Relaxed structures: In0.625Al0.25Ga0.125As/In0.625Al0.375As0.1875P0.8125 on InP(001)

Each layer is strained to the substrate's lattice, and an alloy is one quasirandom cell.

A superlattice of the two layers (Al14As28Ga4In30P20), relaxed in r2SCAN:
96
Lattice="8.3226 0 0 0 8.3226 0 0 0 34.7496" pbc="T T T"
In 4.167 0.005 0.781
In 8.319 -0.001 0.79
Ga 4.175 4.17 0.794
Al 8.312 4.172 0.792
As 6.246 4.145 2.211
As 2.08 4.247 2.151
As 2.084 8.242 2.322
As 6.24 0.023 2.366
Al 6.239 6.215 3.626
In 2.082 2.126 3.713
Al 6.239 2.114 3.672
Ga 2.084 6.204 3.654
As 4.173 6.231 4.998
As 8.311 6.23 4.993
As 4.283 2.086 5.136
As 8.199 2.086 5.133
In 4.204 4.203 6.645
In 8.28 4.203 6.642
In 4.201 8.277 6.658
In 8.281 8.276 6.656
As 2.079 4.163 8.14
As 2.08 0.001 8.195
As 6.243 4.274 8.265
As 6.241 8.213 8.32
In 2.081 2.114 9.746
In 6.243 2.113 9.748
In 2.08 6.212 9.742
Al 6.243 6.209 9.744
As 4.271 6.147 11.203
As 8.211 6.14 11.204
As 0.001 2.178 11.334
As 4.163 2.179 11.331
Ga 4.2 4.207 12.726
Al 8.29 4.204 12.72
In 4.208 8.282 12.726
In 8.277 8.279 12.725
As 2.081 4.283 14.048
As 6.249 4.177 14.173
As 2.081 8.204 14.212
As 6.243 8.313 14.361
In 2.081 2.118 15.559
Al 6.241 2.122 15.598
Ga 2.087 6.206 15.606
Al 6.237 6.204 15.642
As 4.253 2.095 17.016
As 8.229 2.095 17.018
As 0.014 6.218 16.978
As 4.148 6.22 16.984
In 0.013 4.162 18.593
In 4.146 4.16 18.594
In 4.189 8.317 18.578
In 8.294 8.313 18.574
P 6.24 4.185 20.015
P 2.081 4.069 20.087
P 6.241 8.301 20.096
As 2.08 0.091 20.152
In 6.238 2.126 21.489
Al 2.082 2.166 21.513
In 6.24 6.197 21.541
In 2.08 6.166 21.557
P 0.104 2.207 22.86
P 4.055 2.204 22.877
P 4.167 6.129 23.024
P 8.315 6.129 23.02
In 4.153 0.044 24.281
In 0.005 0.054 24.262
Al 0.021 4.117 24.305
Al 4.136 4.124 24.318
P 6.247 4.032 25.542
P 6.248 0.116 25.711
P 2.07 4.144 25.653
As 2.071 0.002 25.839
Al 6.245 2.118 26.989
Al 2.078 2.156 27.041
Al 2.034 6.153 27.019
In 6.281 6.194 26.969
P 4.172 2.109 28.253
P 8.314 2.106 28.256
P 0.1 6.215 28.387
As 4.061 6.219 28.387
In 0.012 0.045 29.791
In 4.161 0.087 29.828
In 0.033 4.113 29.829
In 4.134 4.075 29.866
P 6.255 4.137 31.241
P 6.256 0.022 31.282
As 2.076 0.131 31.431
P 2.072 4.027 31.366
In 6.243 6.211 32.689
In 6.256 2.113 32.764
Al 2.073 2.167 32.836
In 2.081 6.166 32.763
P 0.09 2.194 34.184
P 4.079 2.195 34.161
P 4.19 6.138 34.194
P 8.294 6.138 34.199
